Relaxed point defects in V3N2 (R-3c)

Each is one defect in a periodic cell, named by the atoms that it adds and removes. Nearby atoms may have rearranged, and its site needn't be the most stable one. Unless it was free, the lattice is the bulk crystal's, which may come from another functional.

Cu in place of one V atom (CuN32V47), relaxed in r2SCAN:
80
Lattice="4.858 8.4143 0 0 -16.8286 0 0 -28.0476 -9.5064" pbc="T T T"
N 2.419 -37.864 -9.392
N 4.847 -33.652 -9.391
N 0.005 -33.644 -9.39
N 2.419 -29.43 -9.384
V 0.777 -37.909 -8.314
V 0.849 -35.053 -8.319
V 3.206 -33.694 -8.321
V 0.793 -32.191 -8.303
V 3.277 -30.837 -8.32
V 0.771 -29.469 -8.304
V 3.208 -27.968 -8.326
V 0.842 -26.626 -8.309
V 3.205 -25.239 -8.34
V 0.778 -23.787 -8.323
V 3.302 -22.414 -8.308
V 3.195 -19.58 -8.327
N 2.437 -23.808 -7.258
N 4.82 -19.622 -7.269
N 2.435 -32.25 -7.237
N 4.852 -28.052 -7.244
N 2.457 -26.584 -7.059
N 0.022 -30.822 -6.982
N 2.42 -18.232 -7.022
N 4.852 -14.027 -7.018
V 4.09 -26.659 -5.96
V 1.676 -25.177 -5.984
V 4.075 -18.315 -5.974
V 1.676 -30.918 -5.899
Cu 1.821 -28.048 -5.942
V 4.008 -23.828 -5.94
V 1.638 -22.469 -5.94
V 4.075 -20.952 -5.909
V 1.56 -19.633 -5.942
V 1.638 -16.797 -5.943
V 4.008 -15.439 -5.943
V 4.09 -12.608 -5.923
N 0.022 -25.273 -4.901
N 2.42 -21.034 -4.861
N 4.852 -8.411 -4.865
N 2.457 -12.683 -4.824
N 2.435 -23.846 -4.646
N 4.82 -19.644 -4.614
N 2.437 -15.458 -4.625
N 4.852 -11.215 -4.639
V 0.793 -23.904 -3.58
V 0.849 -21.043 -3.564
V 3.195 -19.686 -3.556
V 0.777 -18.186 -3.569
V 3.302 -16.852 -3.575
V 0.778 -15.48 -3.56
V 0.842 -12.64 -3.574
V 3.208 -11.298 -3.557
V 0.771 -9.797 -3.579
V 3.277 -8.43 -3.563
V 3.206 -5.573 -3.562
V 3.205 -14.028 -3.543
N 0.005 -22.451 -2.493
N 2.419 -18.231 -2.491
N 2.419 -9.837 -2.499
N 4.847 -5.615 -2.492
N 2.417 -12.635 -2.256
N 0.002 -8.426 -2.275
N 4.848 -8.422 -2.257
N 2.419 -4.21 -2.253
V 1.637 -16.867 -1.184
V 1.554 -14.024 -1.188
V 4.077 -12.659 -1.188
V 1.637 -11.181 -1.193
V 3.987 -9.823 -1.187
V 1.644 -8.463 -1.193
V 4.065 -6.969 -1.194
V 1.557 -5.61 -1.188
V 4.065 -4.25 -1.182
V 1.644 -2.756 -1.184
V 3.987 -1.396 -1.189
V 4.077 1.44 -1.189
N 2.419 -7.009 -0.124
N 0.002 -2.793 -0.101
N 4.848 -2.797 -0.12
N 2.417 1.416 -0.121

Cu in place of one N atom (CuN31V48), relaxed in r2SCAN:
80
Lattice="4.858 8.4143 0 0 -16.8286 0 0 -28.0476 -9.5064" pbc="T T T"
N 0 -33.657 -9.456
N 2.374 -37.931 -9.426
N 4.827 -33.576 -9.426
N 2.515 -29.464 -9.426
V 0.71 -37.892 -8.298
V 2.72 -36.465 -8.262
V 0.773 -35.023 -8.292
V 3.222 -33.761 -8.273
V 0.796 -32.305 -8.292
V 3.312 -30.925 -8.298
V 1.072 -29.897 -8.262
V 3.157 -27.981 -8.273
V 1.066 -26.194 -8.262
V 3.288 -25.23 -8.292
V 0.835 -23.741 -8.298
V 3.337 -22.4 -8.273
Cu 0 -28.048 -8.112
N 2.456 -32.301 -7.217
N 4.805 -28.048 -7.217
N 2.455 -23.794 -7.217
N 0.024 -30.933 -6.961
N 2.487 -26.584 -6.961
N 0 -22.438 -6.982
N 2.347 -18.211 -6.961
V 1.604 -28.048 -5.976
V 4.056 -21.023 -5.976
V 4.056 -18.244 -5.976
V 1.665 -30.905 -5.889
V 4.079 -26.672 -5.909
V 1.642 -25.177 -5.889
V 4.01 -23.854 -5.909
V 1.652 -22.482 -5.928
V 1.551 -19.647 -5.889
V 1.627 -16.789 -5.909
V 3.994 -15.432 -5.928
V 4.07 -12.572 -5.928
N 2.44 -21.041 -4.859
N 4.849 -16.835 -4.859
N 2.428 -12.61 -4.859
N 0 -28.048 -4.754
N 0 -16.829 -4.819
N 2.434 -23.832 -4.61
N 2.434 -15.434 -4.61
N 4.849 -11.219 -4.61
V 0.784 -23.892 -3.558
V 0.867 -21.033 -3.558
V 3.236 -19.671 -3.598
V 3.292 -16.847 -3.563
V 3.207 -13.976 -3.558
V 0.844 -12.605 -3.598
V 3.196 -11.256 -3.563
V 0.778 -9.795 -3.598
V 3.228 -5.554 -3.563
V 0.774 -18.19 -3.531
V 0.792 -15.478 -3.531
V 3.292 -8.404 -3.531
N 0 -22.438 -2.506
N 2.428 -18.234 -2.489
N 0.003 -14.023 -2.489
N 2.426 -9.814 -2.489
N 2.427 -12.616 -2.268
N 2.434 -4.208 -2.268
N 4.854 -0.004 -2.268
N 0 -16.829 -2.206
V 1.658 -16.88 -1.15
V 1.571 -14.004 -1.198
V 4.083 -12.656 -1.207
V 1.632 -11.178 -1.199
V 3.985 -9.825 -1.15
V 1.626 -8.466 -1.198
V 4.073 -6.953 -1.15
V 1.572 -5.622 -1.207
V 4.078 -4.239 -1.199
V 1.661 -2.773 -1.198
V 4.006 -1.412 -1.199
V 4.061 1.449 -1.207
N 0 -11.219 -0.118
N 2.391 -7.013 -0.11
N 0.02 -2.838 -0.11
N 2.448 1.436 -0.11
